Relaxed structures from a DFT study of Mg on Ga's site at the threading edge (a-type) dislocation in GaN (P63mc)

They can include metastable forms and reference structures, such as a clean host or a free molecule. Learned potentials proposed many of the starting structures, and made any amorphous part.

The defect in the dipole's cell (Ga339MgN340, charge -1), relaxed in r2SCAN:
680
Lattice="27.1054 0 -0.0001 1.511 27.6512 -0.0001 0 0 10.3674" pbc="T T T"
Ga 16.188 1.612 0
Ga 19.52 1.553 0
Ga 22.859 1.602 0
Ga 12.819 1.768 0.001
Ga 26.248 1.753 0.001
Ga 2.555 1.933 0.001
Ga 9.427 1.946 0.001
Ga 4.121 4.735 0.003
Ga 7.867 4.753 0.003
Ga 17.972 9.801 -0.001
Ga 24.166 9.844 -0.001
Ga 14.914 9.947 0
Ga 27.191 10.047 0
Ga 11.897 10.134 0.003
Ga 8.969 10.418 -0.001
Ga 13.505 12.9 0.001
Ga 10.528 13.126 0.003
Ga 4.45 13.268 0.002
Ga 7.514 13.288 0.003
Ga 15.078 15.668 0.001
Ga 26.981 15.771 0
Ga 12.08 15.866 0.005
Ga 2.896 15.975 0.004
Ga 9.047 16.016 0.006
Ga 5.969 16.057 0.005
Ga 16.741 18.414 0.002
Ga 25.32 18.475 0.001
Ga 13.705 18.607 0.005
Ga 1.267 18.685 0.005
Ga 10.626 18.748 0.006
Ga 4.376 18.797 0.005
Ga 7.507 18.816 0.006
Ga 18.855 21.115 0.001
Ga 23.204 21.138 -0.001
Ga 15.581 21.285 -0.001
Ga 12.342 21.447 0.002
Ga 2.651 21.488 0.001
Ga 9.119 21.541 0.003
Ga 5.891 21.557 0.003
Ga 21.031 23.699 0.005
Ga 17.528 23.897 0.005
Ga 24.543 23.916 0.005
Ga 14.147 24.075 0.001
Ga 27.945 24.099 0.001
Ga 4.195 24.242 0.001
Ga 10.81 24.226 0.001
Ga 7.506 24.283 0.002
Ga 19.345 26.492 0
Ga 22.719 26.494 0
Ga 15.941 26.661 0.003
Ga 26.139 26.665 0.003
Ga 2.441 26.841 0.002
Ga 12.554 26.837 0.002
Ga 5.834 26.992 0.001
Ga 9.176 26.991 0.001
N 17.975 9.809 1.945
N 21.077 9.772 1.94
N 24.172 9.851 1.943
N 14.905 9.954 1.948
N 11.877 10.146 1.948
N 27.212 10.052 1.943
N 3.036 10.376 1.926
N 8.942 10.419 1.928
N 5.988 10.651 1.904
N 19.522 12.555 1.928
N 22.576 12.576 1.927
N 16.501 12.704 1.936
N 25.584 12.774 1.933
N 13.507 12.918 1.946
N 1.437 13.068 1.938
N 10.532 13.138 1.942
N 4.439 13.295 1.933
N 7.526 13.316 1.934
N 18.042 15.429 1.923
N 24.027 15.472 1.921
N 15.078 15.688 1.945
N 26.979 15.786 1.941
N 12.085 15.882 1.947
N 2.889 15.992 1.943
N 9.057 16.033 1.945
N 5.97 16.071 1.944
N 19.573 18.118 1.899
N 22.487 18.135 1.898
N 16.691 18.444 1.938
N 25.366 18.501 1.936
N 13.684 18.624 1.947
N 1.286 18.698 1.945
N 4.383 18.803 1.949
N 10.622 18.759 1.95
N 18.585 21.161 1.929
N 23.468 21.182 1.928
N 26.58 21.344 1.949
N 19.521 1.531 1.965
N 16.191 1.587 1.967
N 22.858 1.573 1.966
N 12.816 1.746 1.967
N 26.252 1.725 1.966
N 2.561 1.909 1.969
N 9.421 1.925 1.97
N 5.995 2.087 1.976
N 17.88 4.276 1.961
N 21.165 4.261 1.96
N 24.474 4.332 1.962
N 14.584 4.37 1.963
N 0.732 4.493 1.965
N 11.241 4.535 1.966
N 4.169 4.707 1.974
N 7.818 4.726 1.975
N 19.523 7.004 1.953
N 22.734 7.025 1.953
N 16.32 7.071 1.955
N 25.957 7.14 1.955
N 13.119 7.213 1.958
N 2.094 7.359 1.954
N 9.891 7.413 1.956
N 5.212 7.796 1.955
N 6.781 7.807 1.956
N 21.037 15.293 1.982
N 7.51 18.823 1.95
N 15.491 21.302 1.95
N 12.316 21.449 1.955
N 2.678 21.485 1.954
N 9.114 21.538 1.956
N 5.898 21.552 1.956
N 21.031 23.642 1.981
N 17.511 23.888 1.97
N 24.559 23.903 1.969
N 14.136 24.063 1.963
N 27.956 24.082 1.962
N 4.199 24.223 1.962
N 10.808 24.211 1.963
N 7.507 24.269 1.963
N 19.35 26.462 1.971
N 22.714 26.462 1.971
N 15.939 26.638 1.967
N 26.142 26.637 1.967
N 2.443 26.813 1.966
N 12.553 26.815 1.966
N 5.831 26.967 1.968
N 9.18 26.968 1.969
Ga 19.916 19.932 2.484
Ga 22.141 19.948 2.483
Ga 17.85 0.673 2.592
Ga 21.192 0.671 2.592
Ga 14.471 0.827 2.594
Ga 24.585 0.823 2.594
Ga 0.888 0.999 2.595
Ga 11.084 1.003 2.595
Ga 4.308 1.17 2.593
Ga 7.68 1.172 2.593
Ga 16.217 3.438 2.593
Ga 19.52 3.38 2.593
Ga 22.83 3.422 2.592
Ga 12.88 3.588 2.594
Ga 26.186 3.564 2.594
Ga 2.483 3.75 2.598
Ga 9.499 3.769 2.598
Ga 5.995 3.967 2.599
Ga 17.908 6.123 2.593
Ga 21.135 6.107 2.592
Ga 14.685 6.217 2.593
Ga 24.373 6.176 2.592
Ga 0.529 6.332 2.592
Ga 11.449 6.379 2.593
Ga 3.817 6.532 2.594
Ga 8.175 6.554 2.596
Ga 19.52 8.849 2.591
Ga 16.402 8.917 2.595
Ga 22.649 8.869 2.592
Ga 25.756 8.98 2.595
Ga 13.325 9.059 2.597
Ga 1.699 9.188 2.598
Ga 10.292 9.248 2.599
Ga 4.61 9.555 2.593
Ga 7.378 9.571 2.593
Ga 21.057 11.613 2.579
Ga 17.983 11.65 2.586
Ga 24.127 11.692 2.585
Ga 14.949 11.802 2.593
Ga 27.147 11.899 2.59
Ga 11.948 12 2.595
Ga 3.005 12.199 2.594
Ga 8.974 12.242 2.596
Ga 5.987 12.408 2.595
Ga 19.524 14.383 2.585
Ga 22.562 14.404 2.584
Ga 16.505 14.541 2.584
Ga 25.576 14.608 2.582
Ga 13.527 14.767 2.594
Ga 1.435 14.9 2.593
Ga 10.53 14.97 2.596
Ga 4.446 15.099 2.597
Ga 7.507 15.121 2.598
Ga 21.036 17.078 2.564
Ga 18.066 17.244 2.573
Ga 24.006 17.285 2.572
Ga 15.135 17.532 2.592
Ga 26.933 17.619 2.591
Ga 12.118 17.719 2.595
Ga 2.859 17.814 2.595
Ga 5.951 17.891 2.596
Ga 9.053 17.857 2.596
Ga 16.987 20.26 2.586
Ga 25.078 20.31 2.585
Ga 13.862 20.453 2.588
Ga 28.219 20.518 2.588
Ga 4.305 20.629 2.592
Ga 10.693 20.588 2.592
Ga 7.504 20.651 2.593
Ga 19.16 22.909 2.594
Ga 22.905 22.928 2.593
Ga 15.765 23.118 2.586
Ga 26.314 23.155 2.586
Ga 2.56 23.311 2.59
Ga 12.435 23.278 2.59
Ga 5.864 23.384 2.592
Ga 9.145 23.371 2.592
Ga 21.031 25.543 2.589
Ga 17.599 25.718 2.593
Ga 24.472 25.73 2.593
Ga 14.206 25.895 2.593
Ga 27.884 25.911 2.593
Ga 4.167 26.062 2.593
Ga 7.506 26.111 2.592
Ga 10.837 26.051 2.593
N 17.911 6.124 4.546
N 21.128 6.11 4.545
N 14.708 6.215 4.546
N 24.35 6.178 4.544
N 0.45 6.321 4.542
N 11.533 6.364 4.544
N 3.562 6.489 4.524
N 8.437 6.51 4.525
N 19.515 8.838 4.536
N 16.401 8.903 4.538
N 22.644 8.858 4.535
N 13.34 9.041 4.539
N 25.744 8.965 4.535
N 1.663 9.166 4.533
N 10.333 9.223 4.536
N 4.539 9.539 4.505
N 7.453 9.555 4.506
N 17.964 11.626 4.526
N 21.057 11.588 4.519
N 24.144 11.668 4.524
N 14.937 11.782 4.535
N 27.159 11.88 4.532
N 11.942 11.978 4.539
N 3.004 12.193 4.526
N 8.979 12.235 4.528
N 5.989 12.372 4.516
N 19.49 14.342 4.525
N 22.598 14.363 4.524
N 16.489 14.526 4.524
N 25.595 14.595 4.522
N 13.514 14.747 4.538
N 1.447 14.889 4.532
N 10.522 14.959 4.537
N 4.454 15.083 4.532
N 7.5 15.104 4.533
N 21.038 17.023 4.493
N 18.082 17.246 4.504
N 23.993 17.289 4.503
N 15.147 17.518 4.537
N 26.922 17.611 4.534
N 12.119 17.709 4.542
N 2.857 17.807 4.539
N 9.049 17.849 4.541
N 5.949 17.886 4.54
N 20.246 19.864 4.534
N 21.815 19.875 4.533
N 17.134 20.253 4.544
N 24.934 20.307 4.542
N 13.905 20.452 4.549
N 28.177 20.522 4.547
N 4.293 20.635 4.548
N 10.703 20.59 4.549
N 7.502 20.656 4.548
N 17.845 0.698 4.56
N 21.196 0.698 4.56
N 14.47 0.851 4.558
N 24.585 0.852 4.557
N 0.888 1.028 4.559
N 11.085 1.027 4.56
N 4.313 1.203 4.564
N 7.675 1.203 4.564
N 19.519 3.395 4.554
N 22.829 3.44 4.553
N 16.216 3.453 4.554
N 12.887 3.602 4.555
N 26.178 3.583 4.554
N 2.471 3.764 4.562
N 9.512 3.779 4.563
N 5.996 4.026 4.575
N 19.208 22.943 4.565
N 22.858 22.962 4.564
N 15.783 23.131 4.557
N 26.297 23.172 4.556
N 2.555 23.331 4.554
N 12.44 23.293 4.555
N 5.862 23.4 4.553
N 9.145 23.386 4.554
N 21.031 25.581 4.567
N 17.603 25.742 4.561
N 24.468 25.757 4.56
N 14.207 25.919 4.558
N 27.883 25.939 4.558
N 4.17 26.09 4.558
N 7.505 26.133 4.558
N 10.833 26.076 4.559
Ga 4.884 7.715 5.089
Ga 7.111 7.731 5.09
Ga 16.189 1.612 5.184
Ga 19.52 1.553 5.184
Ga 22.859 1.602 5.184
Ga 12.82 1.768 5.185
Ga 26.247 1.753 5.185
Ga 2.555 1.934 5.185
Ga 9.427 1.946 5.185
Ga 5.995 2.12 5.182
Ga 17.882 4.293 5.182
Ga 21.162 4.281 5.182
Ga 14.592 4.386 5.181
Ga 24.465 4.353 5.181
Ga 0.71 4.509 5.18
Ga 11.263 4.546 5.179
Ga 4.121 4.735 5.186
Ga 7.867 4.753 5.187
Ga 19.522 7.015 5.181
Ga 22.719 7.037 5.181
Ga 16.334 7.076 5.182
Ga 25.91 7.146 5.18
Ga 13.168 7.212 5.181
Ga 1.945 7.353 5.181
Ga 10.043 7.403 5.183
Ga 17.975 9.809 5.182
Ga 21.074 9.777 5.18
Ga 14.913 9.947 5.184
Ga 24.164 9.852 5.182
Ga 27.192 10.047 5.184
Ga 11.897 10.133 5.186
Ga 3.011 10.377 5.181
Ga 8.969 10.418 5.183
Ga 5.989 10.576 5.171
Ga 19.52 12.542 5.178
Ga 22.578 12.564 5.178
Ga 16.502 12.697 5.182
Ga 25.583 12.768 5.181
Ga 13.505 12.899 5.185
Ga 1.44 13.059 5.183
Ga 10.529 13.126 5.187
Ga 4.45 13.267 5.186
Ga 7.514 13.288 5.187
Ga 21.038 15.257 5.168
Ga 18.055 15.423 5.177
Ga 24.017 15.466 5.177
Ga 15.084 15.665 5.184
Ga 26.975 15.767 5.183
Ga 12.083 15.865 5.189
Ga 2.893 15.974 5.188
Ga 9.048 16.016 5.19
Ga 5.968 16.057 5.189
Ga 19.649 18.094 5.173
Ga 22.415 18.112 5.173
Ga 16.741 18.413 5.185
Ga 25.32 18.474 5.185
Ga 13.706 18.605 5.189
Ga 1.266 18.683 5.188
Ga 10.626 18.747 5.19
Ga 4.375 18.796 5.189
Ga 7.507 18.816 5.189
Ga 18.857 21.108 5.184
Ga 23.202 21.13 5.182
Ga 15.581 21.284 5.183
Ga 26.493 21.331 5.183
Ga 12.343 21.446 5.185
Ga 2.65 21.487 5.185
Ga 9.119 21.541 5.187
Ga 5.891 21.557 5.186
Ga 21.031 23.698 5.189
Ga 17.529 23.894 5.189
Ga 24.542 23.913 5.189
Ga 14.147 24.075 5.185
Ga 27.945 24.099 5.185
Ga 4.195 24.241 5.185
Ga 10.81 24.225 5.185
Ga 7.506 24.283 5.185
Ga 19.346 26.492 5.184
Ga 22.718 26.494 5.184
Ga 15.942 26.66 5.187
Ga 26.138 26.664 5.187
Ga 2.441 26.841 5.186
Ga 12.555 26.837 5.186
Ga 5.834 26.992 5.185
Ga 9.176 26.99 5.185
N 19.521 1.531 7.149
N 22.858 1.573 7.15
N 26.252 1.725 7.149
N 17.88 4.276 7.144
N 21.165 4.261 7.144
N 24.474 4.332 7.145
N 14.584 4.37 7.146
N 0.732 4.493 7.149
N 19.523 7.004 7.136
N 22.734 7.026 7.136
N 16.321 7.071 7.138
N 25.957 7.141 7.138
N 13.119 7.213 7.141
N 2.094 7.36 7.138
N 9.891 7.414 7.14
N 5.212 7.797 7.138
N 6.781 7.807 7.139
N 17.975 9.811 7.126
N 21.078 9.772 7.124
N 24.172 9.853 7.125
N 14.905 9.955 7.132
N 11.877 10.146 7.132
N 27.211 10.053 7.127
N 3.036 10.377 7.11
N 8.942 10.419 7.112
N 5.988 10.651 7.088
N 19.527 12.548 7.105
N 22.572 12.57 7.104
N 16.504 12.706 7.123
N 25.58 12.776 7.12
N 13.508 12.917 7.13
N 1.436 13.068 7.122
N 10.532 13.137 7.126
N 4.438 13.294 7.117
N 7.526 13.316 7.118
N 21.037 15.294 7.088
N 18.042 15.436 7.103
N 24.027 15.478 7.101
N 15.081 15.687 7.127
N 26.976 15.785 7.123
N 12.086 15.882 7.13
N 2.888 15.992 7.126
N 9.057 16.033 7.129
N 5.97 16.071 7.128
N 19.567 18.121 7.08
N 22.493 18.138 7.079
N 16.691 18.444 7.122
N 25.366 18.501 7.119
N 13.684 18.624 7.131
N 1.286 18.697 7.128
N 4.383 18.803 7.132
N 7.51 18.822 7.134
N 10.622 18.759 7.133
N 18.587 21.16 7.111
N 23.467 21.181 7.11
N 15.492 21.302 7.134
N 26.579 21.344 7.132
N 12.316 21.449 7.138
N 2.678 21.485 7.138
N 9.114 21.538 7.14
N 5.898 21.552 7.14
N 14.136 24.063 7.147
N 27.956 24.082 7.146
N 4.199 24.223 7.146
N 10.808 24.211 7.147
N 7.507 24.269 7.147
N 2.443 26.813 7.149
N 12.553 26.815 7.15
N 16.191 1.588 7.15
N 12.816 1.746 7.15
N 2.561 1.909 7.153
N 9.421 1.925 7.153
N 5.995 2.087 7.16
N 11.241 4.535 7.15
N 4.169 4.707 7.158
N 7.818 4.726 7.159
N 21.031 23.642 7.165
N 17.511 23.888 7.153
N 24.559 23.903 7.152
N 19.35 26.462 7.155
N 22.714 26.462 7.155
N 15.939 26.638 7.151
N 26.142 26.637 7.15
N 5.831 26.967 7.152
N 9.18 26.968 7.152
Ga 19.916 19.935 7.679
Ga 22.141 19.951 7.677
Ga 17.85 0.673 7.776
Ga 21.192 0.671 7.776
Ga 14.471 0.827 7.778
Ga 24.585 0.823 7.778
Ga 0.888 0.999 7.779
Ga 11.084 1.003 7.779
Ga 4.308 1.17 7.777
Ga 7.68 1.172 7.777
Ga 16.217 3.438 7.777
Ga 19.52 3.38 7.776
Ga 22.83 3.422 7.776
Ga 12.881 3.588 7.777
Ga 26.186 3.564 7.777
Ga 2.483 3.751 7.782
Ga 9.499 3.769 7.782
Ga 5.995 3.967 7.783
Ga 17.908 6.123 7.776
Ga 21.135 6.107 7.775
Ga 14.686 6.217 7.777
Ga 24.373 6.176 7.776
Ga 0.528 6.332 7.776
Ga 11.45 6.379 7.777
Ga 3.817 6.532 7.778
Ga 8.175 6.554 7.78
Ga 19.52 8.849 7.775
Ga 16.403 8.917 7.779
Ga 22.649 8.869 7.775
Ga 25.755 8.981 7.779
Ga 13.326 9.06 7.781
Ga 1.698 9.189 7.782
Ga 10.292 9.248 7.783
Ga 4.61 9.555 7.777
Ga 7.378 9.571 7.777
Ga 21.057 11.61 7.772
Ga 17.985 11.65 7.778
Ga 24.125 11.692 7.777
Ga 14.951 11.803 7.778
Ga 27.146 11.899 7.776
Ga 11.949 12 7.779
Ga 3.004 12.2 7.778
Ga 8.974 12.242 7.78
Ga 5.987 12.408 7.779
Ga 19.512 14.374 7.773
Ga 22.574 14.395 7.773
Ga 16.507 14.543 7.778
Ga 25.574 14.611 7.776
Ga 13.528 14.768 7.778
Ga 1.434 14.9 7.777
Ga 10.531 14.97 7.78
Ga 4.445 15.099 7.781
Ga 7.507 15.121 7.781
Ga 21.037 17.094 7.757
Ga 18.065 17.247 7.768
Ga 24.006 17.288 7.767
Ga 15.135 17.531 7.776
Ga 26.932 17.618 7.775
Ga 12.118 17.719 7.778
Ga 2.859 17.814 7.779
Ga 5.951 17.891 7.78
Ga 9.053 17.857 7.78
Ga 16.987 20.26 7.77
Ga 25.077 20.31 7.769
Ga 13.862 20.453 7.772
Ga 28.219 20.518 7.772
Ga 4.305 20.629 7.775
Ga 10.694 20.588 7.775
Ga 7.504 20.65 7.777
Ga 19.159 22.91 7.777
Ga 22.905 22.928 7.777
Ga 15.765 23.118 7.77
Ga 26.315 23.155 7.77
Ga 2.56 23.311 7.773
Ga 12.435 23.278 7.773
Ga 5.864 23.384 7.775
Ga 9.145 23.371 7.775
Ga 21.031 25.543 7.773
Ga 17.599 25.719 7.776
Ga 24.472 25.73 7.776
Ga 14.206 25.895 7.776
Ga 27.884 25.911 7.777
Ga 4.167 26.062 7.776
Ga 7.506 26.111 7.776
Ga 10.837 26.051 7.776
N 21.039 17.065 9.639
N 17.845 0.698 9.744
N 21.196 0.698 9.743
N 14.469 0.851 9.742
N 24.586 0.852 9.741
N 0.888 1.028 9.743
N 11.084 1.027 9.743
N 4.314 1.203 9.748
N 7.675 1.203 9.748
N 19.519 3.394 9.737
N 22.829 3.439 9.737
N 16.216 3.453 9.738
N 12.886 3.602 9.739
N 26.179 3.582 9.738
N 2.472 3.764 9.746
N 9.512 3.779 9.747
N 17.91 6.122 9.73
N 21.128 6.108 9.729
N 14.707 6.213 9.729
N 24.35 6.176 9.728
N 0.451 6.319 9.726
N 11.532 6.364 9.728
N 3.563 6.489 9.707
N 8.437 6.51 9.709
N 19.515 8.834 9.72
N 16.398 8.897 9.722
N 22.644 8.853 9.719
N 13.34 9.041 9.723
N 25.747 8.959 9.719
N 1.663 9.166 9.717
N 10.332 9.223 9.72
N 4.539 9.539 9.689
N 7.453 9.555 9.69
N 17.957 11.608 9.714
N 21.057 11.583 9.71
N 24.151 11.65 9.712
N 14.936 11.781 9.719
N 27.16 11.88 9.716
N 11.941 11.978 9.723
N 3.004 12.193 9.71
N 8.979 12.235 9.712
N 5.989 12.372 9.7
N 19.432 14.301 9.662
N 22.656 14.323 9.662
N 16.472 14.53 9.713
N 25.612 14.6 9.711
N 13.508 14.748 9.722
N 1.453 14.891 9.716
N 10.519 14.959 9.721
N 4.456 15.083 9.715
N 7.5 15.104 9.716
N 18.077 17.245 9.694
N 23.998 17.289 9.693
N 15.144 17.521 9.72
N 26.926 17.614 9.717
N 12.118 17.71 9.726
N 2.859 17.808 9.722
N 9.048 17.849 9.725
N 5.95 17.886 9.724
N 20.246 19.887 9.725
N 21.815 19.899 9.724
N 17.133 20.256 9.728
N 24.935 20.31 9.726
N 13.904 20.454 9.732
N 28.178 20.523 9.731
N 4.294 20.635 9.731
N 10.703 20.591 9.732
N 7.502 20.656 9.732
N 19.205 22.95 9.749
N 22.861 22.97 9.747
N 15.783 23.132 9.741
N 26.297 23.173 9.74
N 2.555 23.331 9.738
N 12.439 23.294 9.738
N 5.862 23.401 9.737
N 9.145 23.386 9.737
N 17.602 25.744 9.744
N 24.469 25.759 9.744
N 14.207 25.919 9.742
N 27.883 25.94 9.741
N 4.17 26.09 9.742
N 7.506 26.133 9.741
N 10.833 26.077 9.742
N 5.996 4.026 9.759
N 21.031 25.583 9.75
Ga 4.884 7.716 10.273
Ga 7.11 7.731 10.274
Ga 24.003 15.451 10.35
Ga 19.661 18.09 10.345
Ga 22.404 18.108 10.345
Ga 5.995 2.12 10.366
Ga 17.881 4.292 10.366
Ga 21.162 4.279 10.366
Ga 14.591 4.385 10.365
Ga 24.465 4.352 10.365
Ga 0.711 4.508 10.363
Ga 11.263 4.546 10.363
Ga 19.523 7.012 10.365
Ga 22.719 7.034 10.364
Ga 16.333 7.073 10.365
Ga 25.912 7.143 10.364
Ga 13.167 7.212 10.364
Ga 1.945 7.353 10.365
Ga 10.043 7.403 10.366
Ga 21.074 9.775 10.363
Ga 3.01 10.377 10.365
Ga 5.989 10.576 10.355
Ga 19.514 12.551 10.352
Ga 22.584 12.573 10.352
Ga 16.505 12.698 10.36
Ga 25.58 12.769 10.358
Ga 1.439 13.06 10.366
Mg 21.038 15.24 10.351
Ga 18.069 15.407 10.35
Ga 26.494 21.331 10.366
